Relaxed crystal structures

Ba3Pd2Sn2 (Pbcm), relaxed in r2SCAN:
{"group": "Pbcm", "cell": {"a": 6.472, "b": 9.208, "c": 14.597}, "sites": [["Ba", "4d", 0.1679, 0.2426, 0.25], ["Ba", "8e", 0.3524, 0.6051, 0.5962], ["Pd", "8e", 0.1068, 0.532, 0.0859], ["Sn", "4c", 0.1272, 0.25, 0], ["Sn", "4d", 0.3158, 0.5963, 0.25]]}

Ca3Pd2Sn2 (Pbcm), relaxed in r2SCAN:
{"group": "Pbcm", "cell": {"a": 5.822, "b": 8.548, "c": 13.997}, "sites": [["Ca", "4d", 0.1456, 0.2476, 0.25], ["Ca", "8e", 0.3497, 0.6061, 0.1], ["Pd", "8e", 0.1216, 0.5343, 0.5881], ["Sn", "4c", 0.1516, 0.25, 0], ["Sn", "4d", 0.3508, 0.9006, 0.25]]}

Ca3Pd2Pb2 (Pbcm), relaxed in r2SCAN:
{"group": "Pbcm", "cell": {"a": 5.864, "b": 8.631, "c": 14.178}, "sites": [["Ca", "4d", 0.1391, 0.2441, 0.25], ["Ca", "8e", 0.3416, 0.6048, 0.0984], ["Pd", "8e", 0.1191, 0.5391, 0.5886], ["Pb", "4c", 0.1724, 0.25, 0], ["Pb", "4d", 0.3632, 0.8991, 0.25]]}

Ca3Ir2Ge2 (Pbcm), relaxed in r2SCAN:
{"group": "Pbcm", "cell": {"a": 5.737, "b": 7.786, "c": 13.499}, "sites": [["Ca", "4d", 0.1295, 0.2331, 0.25], ["Ca", "8e", 0.3616, 0.6093, 0.5988], ["Ir", "8e", 0.1396, 0.5259, 0.0914], ["Ge", "4c", 0.0981, 0.25, 0], ["Ge", "4d", 0.349, 0.5806, 0.25]]}

Sr3Ir2Sn2 (Pbcm), relaxed in r2SCAN:
{"group": "Pbcm", "cell": {"a": 6.221, "b": 8.443, "c": 14.379}, "sites": [["Sr", "4d", 0.1291, 0.2374, 0.25], ["Sr", "8e", 0.3514, 0.6048, 0.5942], ["Ir", "8e", 0.1325, 0.5304, 0.0905], ["Sn", "4c", 0.1129, 0.25, 0], ["Sn", "4d", 0.348, 0.586, 0.25]]}

Ca3Ir2In2 (Pbcm), relaxed in r2SCAN:
{"group": "Pbcm", "cell": {"a": 5.857, "b": 8.072, "c": 14.42}, "sites": [["Ca", "4d", 0.1124, 0.261, 0.25], ["Ca", "8e", 0.349, 0.6011, 0.5909], ["Ir", "8e", 0.1496, 0.5343, 0.094], ["In", "4c", 0.1235, 0.25, 0], ["In", "4d", 0.3719, 0.6005, 0.25]]}

Ca3Pd2Sn2 (Pbcm), relaxed in r2SCANh:
{"group": "Pbcm", "cell": {"a": 5.814, "b": 8.556, "c": 14.019}, "sites": [["Ca", "4d", 0.1458, 0.2476, 0.25], ["Ca", "8e", 0.3506, 0.6074, 0.1003], ["Pd", "8e", 0.1222, 0.5314, 0.5888], ["Sn", "4c", 0.1414, 0.25, 0], ["Sn", "4d", 0.3498, 0.9006, 0.25]]}
